Relaxed structures: Pnma PtSi(101) on F-43m BP(110)

3 cells of PtSi(101) on 6 of BP(110), with [1-1-1] along [001]; the film is strained by +1.5% and −3.0% in the plane and +1.0% along its normal. The learned potential PET-MAD placed the film on the substrate, for up to three pairs of terminations. DFT then relaxed up to 6 Å on each side of the interface, with the rest of the substrate held and the rest of the film rigid, and the same atoms of each slab alone.

The strained slab of Pnma PtSi(101) alone (36 Pt and 36 Si atoms), relaxed in r2SCAN+rVV10:
72
Lattice="0 9.0539 0 -9.6031 -4.527 0 0 0 24" pbc="T T F"
Si -6.566 4.054 6.466
Si -3.375 5.375 6.749
Si -0.077 6.936 6.72
Pt -7.504 -2.868 6.842
Pt -7.324 1.882 6.805
Pt -4.413 3.198 6.823
Pt -1.053 4.745 6.819
Pt -4.292 -1.425 6.921
Pt -1.026 0.122 6.914
Si -5.168 0.774 7.437
Si -1.977 2.317 7.41
Si -8.427 -0.713 7.456
Si -6.064 -1.854 8.337
Si -2.811 -0.322 8.315
Si -9.201 -3.316 8.358
Si -7.855 2.554 8.966
Si -4.689 4.031 8.974
Si -1.462 5.523 8.964
Pt -6.973 0.301 9.219
Pt -3.722 1.817 9.244
Pt -0.553 3.31 9.296
Pt -6.937 4.759 9.306
Pt -3.717 6.208 9.287
Pt -0.539 7.708 9.284
Pt -9.247 -3.464 10.81
Pt -6.02 -1.909 10.789
Pt -2.831 -0.432 10.782
Pt -9.238 1.048 10.882
Pt -6.035 2.562 10.86
Pt -2.832 4.072 10.883
Si -8.306 -1.173 10.992
Si -5.103 0.354 10.985
Si -1.914 1.846 10.996
Si -6.939 4.793 11.661
Si -3.738 6.302 11.661
Si -0.537 7.811 11.661
Si -7.776 2.118 12.467
Si -4.575 3.627 12.467
Si -1.374 5.136 12.467
Si -6.421 -1.019 13.138
Si -3.22 0.49 13.138
Si -0.019 1.999 13.138
Pt -8.695 -0.26 13.342
Pt -5.494 1.249 13.342
Pt -2.293 2.758 13.342
Pt -8.667 4.318 13.279
Pt -5.466 5.827 13.279
Pt -2.265 7.336 13.279
Pt -7.795 2.116 14.848
Pt -4.594 3.625 14.848
Pt -1.393 5.134 14.848
Pt -7.794 -2.488 14.883
Pt -4.593 -0.979 14.883
Pt -1.392 0.53 14.883
Si -6.854 4.322 15.16
Si -3.653 5.831 15.16
Si -0.452 7.34 15.16
Si -8.69 -0.356 15.795
Si -5.489 1.153 15.795
Si -2.288 2.662 15.795
Si -9.515 -3.038 16.741
Si -6.314 -1.528 16.741
Si -3.113 -0.02 16.741
Pt -7.218 0.663 17.264
Pt -4.017 2.172 17.264
Pt -0.816 3.681 17.264
Pt -7.208 5.121 17.307
Pt -4.007 6.63 17.307
Pt -0.806 8.139 17.307
Si -8.118 2.902 17.392
Si -4.917 4.411 17.392
Si -1.716 5.92 17.392
